Relaxed structures from a DFT study of the reaction Cl* + H* → HCl(g) (recombinative desorption) at neighbouring atoms of two dimers in one row (Ge-Cl and Ge-H) on otherwise H-covered Ge(001)-2×1, with one B atom as the first atom's partner in its dimer

They can include metastable forms and reference structures, such as a clean host or a free molecule. Learned potentials proposed many of the starting structures, and made any amorphous part.

A slab (BClGe111H46), relaxed in r2SCAN+rVV10 with the first 64 atoms held:
159
Lattice="16.001 0 0 0 16.001 0 0 0 25" pbc="T T F"
H 2 0.829 6
H 6 0.829 6
H 10.001 0.829 6
H 14.001 0.829 6
H 2 3.171 6
H 6 3.171 6
H 10.001 3.171 6
H 14.001 3.171 6
H 2 4.829 6
H 6 4.829 6
H 10.001 4.829 6
H 14.001 4.829 6
H 2 7.171 6
H 6 7.171 6
H 10.001 7.171 6
H 14.001 7.171 6
H 2 8.83 6
H 6 8.83 6
H 10.001 8.83 6
H 14.001 8.83 6
H 2 11.172 6
H 6 11.172 6
H 10.001 11.172 6
H 14.001 11.172 6
H 2 12.83 6
H 6 12.83 6
H 10.001 12.83 6
H 14.001 12.83 6
H 2 15.172 6
H 6 15.172 6
H 10.001 15.172 6
H 14.001 15.172 6
Ge 2 2 7
Ge 6 2 7
Ge 10.001 2 7
Ge 14.001 2 7
Ge 2 6 7
Ge 6 6 7
Ge 10.001 6 7
Ge 14.001 6 7
Ge 2 10.001 7
Ge 6 10.001 7
Ge 10.001 10.001 7
Ge 14.001 10.001 7
Ge 2 14.001 7
Ge 6 14.001 7
Ge 10.001 14.001 7
Ge 14.001 14.001 7
Ge 0 2 8.414
Ge 4 2 8.414
Ge 8.001 2 8.414
Ge 12.001 2 8.414
Ge 0 6 8.414
Ge 4 6 8.414
Ge 8.001 6 8.414
Ge 12.001 6 8.414
Ge 0 10.001 8.414
Ge 4 10.001 8.414
Ge 8.001 10.001 8.414
Ge 12.001 10.001 8.414
Ge 0 14.001 8.414
Ge 4 14.001 8.414
Ge 8.001 14.001 8.414
Ge 12.001 14.001 8.414
Ge 4.033 0 9.824
Ge 7.974 0 9.829
Ge 12.032 0 9.825
Ge 15.968 0 9.825
Ge 4.033 4.001 9.823
Ge 7.972 4.005 9.828
Ge 12.044 4 9.819
Ge 15.968 4.003 9.825
Ge 4.023 8 9.821
Ge 7.947 8.001 9.807
Ge 12.034 8 9.819
Ge 15.969 8.001 9.816
Ge 4.034 12 9.823
Ge 7.972 11.996 9.829
Ge 12.044 12.001 9.819
Ge 15.968 11.999 9.825
Ge 2 0 11.149
Ge 2 4.001 11.149
Ge 10.018 3.991 11.143
Ge 1.994 8 11.148
Ge 9.979 8 11.109
Ge 2 12 11.148
Ge 10.018 12.009 11.144
Ge 10.007 0 11.162
Ge 6.002 0 11.324
Ge 13.997 0 11.327
Ge 6.001 4.003 11.326
Ge 14 4.012 11.33
Ge 5.988 8 11.316
Ge 14.008 8.001 11.312
Ge 6.001 11.998 11.326
Ge 14 11.99 11.33
Ge 2.001 2.001 12.511
Ge 10.007 2.004 12.524
Ge 1.992 6.001 12.511
Ge 9.979 6.016 12.484
Ge 1.992 10 12.511
Ge 9.98 9.984 12.485
Ge 2.001 14 12.511
Ge 10.008 13.996 12.524
Ge 6.001 2.002 12.787
Ge 14.001 2.007 12.784
Ge 5.988 6.009 12.785
Ge 13.978 6.019 12.789
Ge 5.988 9.992 12.785
Ge 13.979 9.983 12.789
Ge 6.001 13.999 12.787
Ge 14.001 13.994 12.784
Ge 0.118 2.002 14.07
Ge 3.88 2.002 14.073
Ge 8.12 2.006 14.079
Ge 11.889 2.045 14.087
Ge 0.106 6.004 14.066
Ge 3.871 6.004 14.073
Ge 8.106 6 14.067
Ge 11.868 6.168 14.101
Ge 11.87 9.834 14.103
Ge 0.107 9.998 14.066
Ge 3.871 9.997 14.073
Ge 8.107 10.001 14.067
Ge 0.119 13.999 14.07
Ge 3.88 13.999 14.073
Ge 8.12 13.995 14.078
Ge 11.889 13.958 14.087
B 11.132 8.002 14.69
Ge 9.046 8.001 15.147
Ge 0.751 0 15.33
Ge 3.246 0 15.332
Ge 8.759 0 15.333
Ge 11.257 0.001 15.336
Ge 0.746 4.005 15.329
Ge 3.242 4.002 15.332
Ge 8.741 4.017 15.334
Ge 11.23 4.097 15.318
Ge 0.745 8.001 15.331
Ge 3.238 8.001 15.338
Ge 11.231 11.905 15.318
Ge 0.747 11.997 15.328
Ge 3.242 11.999 15.332
Ge 8.741 11.984 15.334
H 0.214 -0.001 16.771
H 3.781 0 16.774
H 8.227 -0.001 16.777
H 11.777 0.001 16.785
H 0.21 4.001 16.771
H 3.777 4.005 16.774
H 8.212 4.025 16.776
H 11.775 4.103 16.757
H 0.206 8 16.771
H 3.776 8.001 16.778
H 11.776 11.9 16.757
H 0.211 11.999 16.77
H 3.777 11.997 16.774
H 8.212 11.975 16.775
Cl 8.8 8.001 17.326

A slab (BGe111H45), relaxed in r2SCAN+rVV10 with the first 64 atoms held:
157
Lattice="16.001 0 0 0 16.001 0 0 0 25" pbc="T T F"
H 2 0.829 6
H 6 0.829 6
H 10.001 0.829 6
H 14.001 0.829 6
H 2 3.171 6
H 6 3.171 6
H 10.001 3.171 6
H 14.001 3.171 6
H 2 4.829 6
H 6 4.829 6
H 10.001 4.829 6
H 14.001 4.829 6
H 2 7.171 6
H 6 7.171 6
H 10.001 7.171 6
H 14.001 7.171 6
H 2 8.83 6
H 6 8.83 6
H 10.001 8.83 6
H 14.001 8.83 6
H 2 11.172 6
H 6 11.172 6
H 10.001 11.172 6
H 14.001 11.172 6
H 2 12.83 6
H 6 12.83 6
H 10.001 12.83 6
H 14.001 12.83 6
H 2 15.172 6
H 6 15.172 6
H 10.001 15.172 6
H 14.001 15.172 6
Ge 2 2 7
Ge 6 2 7
Ge 10.001 2 7
Ge 14.001 2 7
Ge 2 6 7
Ge 6 6 7
Ge 10.001 6 7
Ge 14.001 6 7
Ge 2 10.001 7
Ge 6 10.001 7
Ge 10.001 10.001 7
Ge 14.001 10.001 7
Ge 2 14.001 7
Ge 6 14.001 7
Ge 10.001 14.001 7
Ge 14.001 14.001 7
Ge 0 2 8.414
Ge 4 2 8.414
Ge 8.001 2 8.414
Ge 12.001 2 8.414
Ge 0 6 8.414
Ge 4 6 8.414
Ge 8.001 6 8.414
Ge 12.001 6 8.414
Ge 0 10.001 8.414
Ge 4 10.001 8.414
Ge 8.001 10.001 8.414
Ge 12.001 10.001 8.414
Ge 0 14.001 8.414
Ge 4 14.001 8.414
Ge 8.001 14.001 8.414
Ge 12.001 14.001 8.414
Ge 4.035 0.001 9.825
Ge 7.971 0 9.832
Ge 12.032 -0.001 9.828
Ge 15.967 0.002 9.825
Ge 4.026 4.002 9.819
Ge 7.961 4.002 9.82
Ge 12.049 3.999 9.814
Ge 15.966 4.004 9.824
Ge 4.026 8.005 9.82
Ge 7.945 8.005 9.806
Ge 12.053 8.003 9.811
Ge 15.975 8.003 9.813
Ge 4.031 12.003 9.822
Ge 7.963 11.984 9.848
Ge 12.039 11.985 9.844
Ge 15.967 12.001 9.824
Ge 2 0.003 11.148
Ge 10.011 3.943 11.112
Ge 1.997 4.005 11.149
Ge 1.998 8.007 11.149
Ge 9.992 7.974 11.08
Ge 2 12.009 11.148
Ge 10.002 12.001 11.194
Ge 10.003 15.976 11.161
Ge 6.002 0 11.33
Ge 13.999 0.005 11.328
Ge 5.992 4.005 11.316
Ge 14.002 4.019 11.33
Ge 5.99 8.021 11.318
Ge 14.019 8.014 11.312
Ge 5.988 12.021 11.337
Ge 14.007 12.006 11.339
Ge 10.005 5.976 12.419
Ge 2 2.004 12.51
Ge 10.006 1.987 12.52
Ge 1.99 6.007 12.51
Ge 1.998 10.009 12.51
Ge 2.003 14.007 12.514
Ge 10.024 9.877 12.571
Ge 9.996 13.994 12.563
Ge 6.001 2.012 12.782
Ge 14 2.016 12.782
Ge 5.973 6.019 12.76
Ge 13.982 6.033 12.781
Ge 5.988 10.012 12.795
Ge 14.001 10 12.79
Ge 6.035 14.016 12.813
Ge 13.99 14.01 12.796
Ge 8.112 6.046 13.993
Ge 11.851 6.228 14.046
Ge 0.118 2.007 14.069
Ge 3.882 2.007 14.071
Ge 8.119 2.033 14.072
Ge 11.888 2.069 14.081
Ge 0.106 6.013 14.066
Ge 3.871 6.01 14.07
Ge 0.121 10.011 14.068
Ge 3.872 10.013 14.074
Ge 8.063 10.257 14.143
Ge 8.136 13.943 14.141
Ge 0.117 14.009 14.07
Ge 3.892 14.009 14.067
Ge 11.886 13.974 14.113
Ge 11.954 9.922 14.193
B 11.142 8.097 14.617
Ge 9.046 8.153 14.831
Ge 0.753 0.007 15.331
Ge 3.249 0.005 15.331
Ge 8.74 0.017 15.319
Ge 11.242 0.034 15.335
Ge 0.746 4.012 15.326
Ge 3.242 4.008 15.328
Ge 8.756 4.074 15.291
Ge 11.244 4.154 15.282
Ge 0.75 8.01 15.329
Ge 3.243 8.011 15.331
Ge 0.752 12.01 15.332
Ge 3.247 12.016 15.334
Ge 11.146 11.964 15.364
Ge 8.604 12.07 15.75
H 8.209 4.113 16.728
H 11.775 4.163 16.727
H 11.866 11.94 16.731
H 0.217 0.009 16.772
H 3.783 0.011 16.773
H 11.765 0.044 16.783
H 8.234 0.054 16.773
H 0.213 4.009 16.769
H 3.777 4.014 16.771
H 0.216 8.009 16.771
H 3.782 8.005 16.772
H 0.215 12.006 16.773
H 3.785 12.008 16.774

A slab (BGe111H45), relaxed in r2SCAN+rVV10 with the first 64 atoms held:
157
Lattice="16.001 0 0 0 16.001 0 0 0 25" pbc="T T F"
H 2 0.829 6
H 6 0.829 6
H 10.001 0.829 6
H 14.001 0.829 6
H 2 3.171 6
H 6 3.171 6
H 10.001 3.171 6
H 14.001 3.171 6
H 2 4.829 6
H 6 4.829 6
H 10.001 4.829 6
H 14.001 4.829 6
H 2 7.171 6
H 6 7.171 6
H 10.001 7.171 6
H 14.001 7.171 6
H 2 8.83 6
H 6 8.83 6
H 10.001 8.83 6
H 14.001 8.83 6
H 2 11.172 6
H 6 11.172 6
H 10.001 11.172 6
H 14.001 11.172 6
H 2 12.83 6
H 6 12.83 6
H 10.001 12.83 6
H 14.001 12.83 6
H 2 15.172 6
H 6 15.172 6
H 10.001 15.172 6
H 14.001 15.172 6
Ge 2 2 7
Ge 6 2 7
Ge 10.001 2 7
Ge 14.001 2 7
Ge 2 6 7
Ge 6 6 7
Ge 10.001 6 7
Ge 14.001 6 7
Ge 2 10.001 7
Ge 6 10.001 7
Ge 10.001 10.001 7
Ge 14.001 10.001 7
Ge 2 14.001 7
Ge 6 14.001 7
Ge 10.001 14.001 7
Ge 14.001 14.001 7
Ge 0 2 8.414
Ge 4 2 8.414
Ge 8.001 2 8.414
Ge 12.001 2 8.414
Ge 0 6 8.414
Ge 4 6 8.414
Ge 8.001 6 8.414
Ge 12.001 6 8.414
Ge 0 10.001 8.414
Ge 4 10.001 8.414
Ge 8.001 10.001 8.414
Ge 12.001 10.001 8.414
Ge 0 14.001 8.414
Ge 4 14.001 8.414
Ge 8.001 14.001 8.414
Ge 12.001 14.001 8.414
Ge 4.025 0.001 9.817
Ge 7.969 0 9.824
Ge 15.97 0.001 9.822
Ge 4.04 4.002 9.829
Ge 7.974 4.001 9.825
Ge 12.047 3.997 9.816
Ge 15.968 4.003 9.827
Ge 4.021 7.998 9.82
Ge 7.948 8.005 9.82
Ge 12.02 8.009 9.837
Ge 15.964 7.999 9.818
Ge 4.036 11.997 9.825
Ge 7.972 11.999 9.823
Ge 12.055 12.001 9.814
Ge 15.97 11.997 9.825
Ge 12.036 15.999 9.823
Ge 2.003 4.003 11.148
Ge 10.019 4.004 11.129
Ge 1.992 7.996 11.146
Ge 10.02 12.004 11.124
Ge 1.999 0.002 11.15
Ge 10.003 0.021 11.152
Ge 9.963 8 11.157
Ge 2.003 11.997 11.15
Ge 5.993 0.011 11.309
Ge 14.003 0.006 11.323
Ge 6.012 4.014 11.337
Ge 14 4.017 11.333
Ge 5.982 7.981 11.319
Ge 14.005 7.99 11.318
Ge 6.009 11.983 11.329
Ge 14.006 11.98 11.334
Ge 2.002 2.003 12.511
Ge 10.01 2.019 12.516
Ge 1.994 6 12.515
Ge 9.981 5.997 12.507
Ge 1.994 9.995 12.51
Ge 10.029 10.03 12.534
Ge 2.004 14 12.509
Ge 10.041 13.993 12.491
Ge 6.002 2.002 12.784
Ge 14.003 2.01 12.783
Ge 6.027 6.01 12.82
Ge 13.958 6.015 12.809
Ge 5.988 9.971 12.79
Ge 13.988 9.97 12.796
Ge 5.976 14.004 12.755
Ge 14.024 13.996 12.771
Ge 8.097 14.032 14.027
Ge 0.12 2.004 14.071
Ge 3.883 2.004 14.073
Ge 8.123 2.009 14.07
Ge 11.891 2.052 14.082
Ge 0.103 6.002 14.066
Ge 3.882 6.001 14.069
Ge 8.152 6.076 14.118
Ge 11.841 6.171 14.127
Ge 8.082 9.777 14.126
Ge 11.904 9.788 14.145
Ge 0.114 9.991 14.07
Ge 3.871 9.987 14.073
Ge 0.128 13.999 14.072
Ge 3.879 14.001 14.074
Ge 11.918 13.97 14.07
B 11.035 7.991 14.719
Ge 8.826 11.908 14.959
Ge 0.754 0.002 15.331
Ge 3.249 0.004 15.333
Ge 8.785 0.002 15.318
Ge 11.278 0 15.323
Ge 0.749 4.006 15.33
Ge 3.245 4.004 15.333
Ge 8.728 4.025 15.324
Ge 11.223 4.089 15.329
Ge 0.748 7.994 15.335
Ge 3.24 7.991 15.339
Ge 11.31 11.898 15.279
Ge 0.753 11.993 15.326
Ge 3.25 11.994 15.327
Ge 9.08 7.953 15.484
H 3.785 -0.001 16.775
H 0.214 3.998 16.773
H 3.78 4.001 16.775
H 8.217 3.986 16.776
H 11.766 4.061 16.77
H 0.21 7.999 16.776
H 3.781 8 16.779
H 0.224 11.999 16.771
H 3.781 11.997 16.771
H 11.632 11.97 16.783
H 0.218 15.998 16.773
H 8.227 15.955 16.75
H 11.785 15.987 16.776

A slab (BGe111H47), relaxed in r2SCAN+rVV10 with the first 64 atoms held:
159
Lattice="16.001 0 0 0 16.001 0 0 0 25" pbc="T T F"
H 2 0.829 6
H 6 0.829 6
H 10.001 0.829 6
H 14.001 0.829 6
H 2 3.171 6
H 6 3.171 6
H 10.001 3.171 6
H 14.001 3.171 6
H 2 4.829 6
H 6 4.829 6
H 10.001 4.829 6
H 14.001 4.829 6
H 2 7.171 6
H 6 7.171 6
H 10.001 7.171 6
H 14.001 7.171 6
H 2 8.83 6
H 6 8.83 6
H 10.001 8.83 6
H 14.001 8.83 6
H 2 11.172 6
H 6 11.172 6
H 10.001 11.172 6
H 14.001 11.172 6
H 2 12.83 6
H 6 12.83 6
H 10.001 12.83 6
H 14.001 12.83 6
H 2 15.172 6
H 6 15.172 6
H 10.001 15.172 6
H 14.001 15.172 6
Ge 2 2 7
Ge 6 2 7
Ge 10.001 2 7
Ge 14.001 2 7
Ge 2 6 7
Ge 6 6 7
Ge 10.001 6 7
Ge 14.001 6 7
Ge 2 10.001 7
Ge 6 10.001 7
Ge 10.001 10.001 7
Ge 14.001 10.001 7
Ge 2 14.001 7
Ge 6 14.001 7
Ge 10.001 14.001 7
Ge 14.001 14.001 7
Ge 0 2 8.414
Ge 4 2 8.414
Ge 8.001 2 8.414
Ge 12.001 2 8.414
Ge 0 6 8.414
Ge 4 6 8.414
Ge 8.001 6 8.414
Ge 12.001 6 8.414
Ge 0 10.001 8.414
Ge 4 10.001 8.414
Ge 8.001 10.001 8.414
Ge 12.001 10.001 8.414
Ge 0 14.001 8.414
Ge 4 14.001 8.414
Ge 8.001 14.001 8.414
Ge 12.001 14.001 8.414
Ge 4.032 0 9.823
Ge 7.974 0 9.829
Ge 12.032 0 9.824
Ge 15.968 0 9.825
Ge 4.035 4.002 9.826
Ge 7.972 4.004 9.828
Ge 12.044 3.999 9.817
Ge 15.967 4.003 9.826
Ge 4.023 8 9.821
Ge 7.946 8 9.808
Ge 12.033 8 9.819
Ge 15.969 8 9.816
Ge 4.035 11.999 9.826
Ge 7.973 11.997 9.827
Ge 12.045 12.002 9.817
Ge 15.967 11.998 9.826
Ge 2 0 11.149
Ge 2 4.002 11.149
Ge 10.019 3.994 11.141
Ge 1.993 8.001 11.148
Ge 9.978 8.002 11.111
Ge 2 12 11.149
Ge 10.018 12.009 11.141
Ge 10.007 0 11.161
Ge 6.001 0 11.323
Ge 13.997 0 11.326
Ge 6.004 4.007 11.33
Ge 13.998 4.013 11.332
Ge 5.988 8.001 11.318
Ge 14.006 8.002 11.311
Ge 6.004 11.994 11.33
Ge 13.998 11.988 11.332
Ge 2 2.001 12.511
Ge 10.007 2.005 12.521
Ge 1.99 6.002 12.512
Ge 9.975 6.013 12.48
Ge 1.99 10 12.512
Ge 9.976 9.99 12.48
Ge 2 14 12.512
Ge 10.007 13.996 12.522
Ge 6 2.001 12.786
Ge 14 2.007 12.783
Ge 5.995 6.014 12.793
Ge 13.971 6.022 12.791
Ge 5.995 9.988 12.793
Ge 13.971 9.979 12.792
Ge 6 14 12.786
Ge 14 13.994 12.783
Ge 0.117 2.002 14.07
Ge 3.88 2.002 14.074
Ge 8.119 2.005 14.075
Ge 11.887 2.043 14.084
Ge 0.102 6.004 14.066
Ge 3.871 6.005 14.073
Ge 8.12 6.025 14.072
Ge 11.857 6.175 14.102
Ge 11.857 9.827 14.103
Ge 0.102 9.998 14.066
Ge 3.871 9.997 14.073
Ge 8.12 9.978 14.072
Ge 0.117 14 14.07
Ge 3.88 14 14.074
Ge 8.119 13.997 14.076
Ge 11.888 13.959 14.085
B 11.098 8.001 14.704
Ge 9.035 8.001 15.214
Ge 0.749 0 15.331
Ge 3.245 0 15.333
Ge 8.759 0.001 15.331
Ge 11.257 0.001 15.334
Ge 0.744 4.005 15.328
Ge 3.24 4.003 15.332
Ge 8.736 4.022 15.321
Ge 11.227 4.096 15.312
Ge 0.74 8.001 15.331
Ge 3.233 8.001 15.336
Ge 11.228 11.905 15.313
Ge 0.744 11.997 15.329
Ge 3.24 11.999 15.332
Ge 8.736 11.98 15.323
H 8.766 8.002 16.729
H 0.213 0 16.773
H 3.779 0.001 16.776
H 8.227 0.001 16.775
H 11.776 0.002 16.784
H 0.209 4.001 16.77
H 3.773 4.005 16.775
H 8.214 4.024 16.768
H 11.768 4.096 16.753
H 0.203 8 16.772
H 3.769 8.002 16.779
H 11.772 11.908 16.754
H 0.21 12 16.771
H 3.773 11.998 16.775
H 8.213 11.977 16.771

A slab (BGe111H45), relaxed in r2SCAN+rVV10 with the first 64 atoms held:
157
Lattice="16.001 0 0 0 16.001 0 0 0 25" pbc="T T F"
H 2 0.829 6
H 6 0.829 6
H 10.001 0.829 6
H 14.001 0.829 6
H 2 3.171 6
H 6 3.171 6
H 10.001 3.171 6
H 14.001 3.171 6
H 2 4.829 6
H 6 4.829 6
H 10.001 4.829 6
H 14.001 4.829 6
H 2 7.171 6
H 6 7.171 6
H 10.001 7.171 6
H 14.001 7.171 6
H 2 8.83 6
H 6 8.83 6
H 10.001 8.83 6
H 14.001 8.83 6
H 2 11.172 6
H 6 11.172 6
H 10.001 11.172 6
H 14.001 11.172 6
H 2 12.83 6
H 6 12.83 6
H 10.001 12.83 6
H 14.001 12.83 6
H 2 15.172 6
H 6 15.172 6
H 10.001 15.172 6
H 14.001 15.172 6
Ge 2 2 7
Ge 6 2 7
Ge 10.001 2 7
Ge 14.001 2 7
Ge 2 6 7
Ge 6 6 7
Ge 10.001 6 7
Ge 14.001 6 7
Ge 2 10.001 7
Ge 6 10.001 7
Ge 10.001 10.001 7
Ge 14.001 10.001 7
Ge 2 14.001 7
Ge 6 14.001 7
Ge 10.001 14.001 7
Ge 14.001 14.001 7
Ge 0 2 8.414
Ge 4 2 8.414
Ge 8.001 2 8.414
Ge 12.001 2 8.414
Ge 0 6 8.414
Ge 4 6 8.414
Ge 8.001 6 8.414
Ge 12.001 6 8.414
Ge 0 10.001 8.414
Ge 4 10.001 8.414
Ge 8.001 10.001 8.414
Ge 12.001 10.001 8.414
Ge 0 14.001 8.414
Ge 4 14.001 8.414
Ge 8.001 14.001 8.414
Ge 12.001 14.001 8.414
Ge 4.031 0 9.822
Ge 7.973 0 9.828
Ge 12.034 -0.001 9.825
Ge 15.969 0.001 9.823
Ge 4.032 4.001 9.824
Ge 7.968 4.002 9.823
Ge 12.046 3.999 9.816
Ge 15.966 4.003 9.826
Ge 4.025 8.001 9.821
Ge 7.956 8.002 9.814
Ge 12.033 8.002 9.823
Ge 15.969 8.001 9.817
Ge 4.033 12 9.824
Ge 7.97 11.998 9.828
Ge 12.044 12 9.822
Ge 15.966 11.998 9.826
Ge 2 0.001 11.149
Ge 1.999 4.002 11.149
Ge 10.013 3.981 11.129
Ge 1.995 8.001 11.148
Ge 9.983 7.998 11.13
Ge 2 12.001 11.149
Ge 10.011 12.01 11.145
Ge 10.005 0 11.16
Ge 6 0.003 11.32
Ge 14 0.002 11.324
Ge 6.001 4.004 11.325
Ge 13.999 4.014 11.333
Ge 5.993 8 11.318
Ge 14.008 7.999 11.315
Ge 6.001 11.999 11.328
Ge 14 11.989 11.335
Ge 2 2.002 12.512
Ge 10.009 2.004 12.516
Ge 1.991 6.002 12.512
Ge 9.998 5.998 12.483
Ge 1.994 10 12.511
Ge 10.023 9.992 12.512
Ge 2.001 14.001 12.511
Ge 10.017 13.991 12.523
Ge 6.001 2.003 12.785
Ge 14.002 2.008 12.783
Ge 5.99 6.01 12.787
Ge 13.972 6.019 12.797
Ge 5.988 9.992 12.789
Ge 13.983 9.981 12.796
Ge 5.999 14.003 12.784
Ge 14.005 13.998 12.782
Ge 0.118 2.002 14.071
Ge 3.881 2.002 14.073
Ge 8.122 2.006 14.069
Ge 11.889 2.043 14.082
Ge 0.105 6.005 14.068
Ge 3.871 6.003 14.072
Ge 8.114 6 14.064
Ge 11.859 6.169 14.108
Ge 11.896 9.84 14.14
Ge 0.111 9.998 14.068
Ge 3.872 9.998 14.074
Ge 8.102 10.014 14.086
Ge 0.12 14.001 14.071
Ge 3.881 14.002 14.073
Ge 8.115 14 14.074
Ge 11.898 13.966 14.089
B 11.112 8.009 14.689
Ge 9.075 8.007 15.08
Ge 0.752 0.001 15.332
Ge 3.247 0.002 15.333
Ge 8.759 0.004 15.323
Ge 11.256 0.005 15.331
Ge 0.746 4.006 15.329
Ge 3.242 4.002 15.333
Ge 8.749 4.011 15.325
Ge 11.239 4.092 15.318
Ge 0.747 8.001 15.332
Ge 3.24 8 15.336
Ge 11.254 11.918 15.324
Ge 0.749 11.998 15.329
Ge 3.245 12.001 15.332
Ge 8.737 12 15.365
H 0.216 0 16.774
H 3.783 0.002 16.775
H 8.223 0.005 16.765
H 11.774 0.007 16.781
H 0.212 4.001 16.772
H 3.777 4.005 16.775
H 8.213 4.018 16.766
H 11.77 4.079 16.763
H 0.212 8.001 16.775
H 3.779 8.001 16.777
H 11.797 11.944 16.765
H 0.216 12 16.772
H 3.782 12 16.773
